Relaxed point defects in ZrSi (Cmcm)

Each is one defect in a periodic cell, named by the atoms that it adds and removes. Nearby atoms may have rearranged, and its site needn't be the most stable one. Unless it was free, the lattice is the bulk crystal's, which may come from another functional.

Bi in place of one Zr atom (BiSi24Zr23), relaxed in PBEsol:
48
Lattice="0 9.8791 0 5.5966 -4.9395 -7.4839 -5.5966 4.9395 -7.4839" pbc="T T T"
Bi 0 1.721 -14.032
Si 0 4.38 -14.032
Zr -1.861 3.51 -12.173
Zr 1.861 3.51 -12.173
Zr 0 8.472 -12.166
Si 1.922 0.734 -12.12
Si 0 5.771 -12.15
Si -1.922 10.613 -12.12
Si 1.886 -0.8 -10.275
Zr 0 1.409 -10.289
Si 0 4.156 -10.311
Zr -1.855 6.366 -10.31
Zr 1.855 6.366 -10.31
Si -1.886 9.079 -10.275
Si -3.674 5.674 -8.461
Si 3.674 5.674 -8.461
Zr 3.736 -1.43 -8.408
Si 1.868 0.755 -8.415
Zr -1.84 3.478 -8.432
Zr 1.84 3.478 -8.432
Si 0 5.692 -8.434
Zr -3.736 8.449 -8.408
Zr 0 8.431 -8.429
Si -1.868 10.634 -8.415
Si 1.858 -0.79 -6.548
Zr 0 1.423 -6.548
Zr 3.711 1.46 -6.548
Si -3.671 4.144 -6.548
Si 3.671 4.144 -6.548
Si 0 4.156 -6.548
Zr -1.834 6.362 -6.548
Zr 1.834 6.362 -6.548
Si -1.858 9.089 -6.548
Zr -3.711 11.339 -6.548
Si 1.868 0.755 -4.682
Zr -1.84 3.478 -4.665
Zr 1.84 3.478 -4.665
Si 0 5.692 -4.663
Zr 0 8.431 -4.668
Si -1.868 10.634 -4.682
Si 1.886 -0.8 -2.821
Zr 0 1.409 -2.808
Si 0 4.156 -2.786
Zr -1.855 6.366 -2.787
Zr 1.855 6.366 -2.787
Si -1.886 9.079 -2.821
Si 0 5.771 -0.947
Zr 0 8.472 -0.93

Bi in place of one Si atom (BiSi23Zr24), relaxed in PBEsol:
48
Lattice="0 9.8791 0 5.5966 -4.9395 -7.4839 -5.5966 4.9395 -7.4839" pbc="T T T"
Zr 0 1.273 -14.032
Bi 0 4.05 -14.032
Si 1.875 0.774 -12.169
Zr 0 8.462 -12.183
Si -1.875 10.653 -12.169
Zr -1.956 3.483 -12.07
Zr 1.956 3.483 -12.07
Si 0 5.828 -12.058
Si 1.833 -0.765 -10.321
Zr 0 1.447 -10.299
Si 0 4.172 -10.289
Zr -1.88 6.382 -10.273
Zr 1.88 6.382 -10.273
Si -1.833 9.114 -10.321
Zr 3.641 -1.457 -8.511
Zr -3.641 8.422 -8.511
Si 1.854 0.774 -8.428
Zr -1.862 3.502 -8.422
Zr 1.862 3.502 -8.422
Si -3.722 5.714 -8.412
Si 0 5.711 -8.414
Si 3.722 5.714 -8.412
Zr 0 8.443 -8.423
Si -1.854 10.653 -8.428
Si 1.856 -0.772 -6.548
Zr 0 1.434 -6.548
Zr 3.708 1.454 -6.548
Si -3.702 4.151 -6.548
Si 0 4.164 -6.548
Si 3.702 4.151 -6.548
Zr -1.86 6.376 -6.548
Zr 1.86 6.376 -6.548
Si -1.856 9.107 -6.548
Zr -3.708 11.333 -6.548
Si 1.854 0.774 -4.669
Zr -1.862 3.502 -4.675
Zr 1.862 3.502 -4.675
Si 0 5.711 -4.683
Zr 0 8.443 -4.674
Si -1.854 10.653 -4.669
Si 1.833 -0.765 -2.776
Zr 0 1.447 -2.798
Si 0 4.172 -2.808
Zr -1.88 6.382 -2.824
Zr 1.88 6.382 -2.824
Si -1.833 9.114 -2.776
Si 0 5.828 -1.039
Zr 0 8.462 -0.914
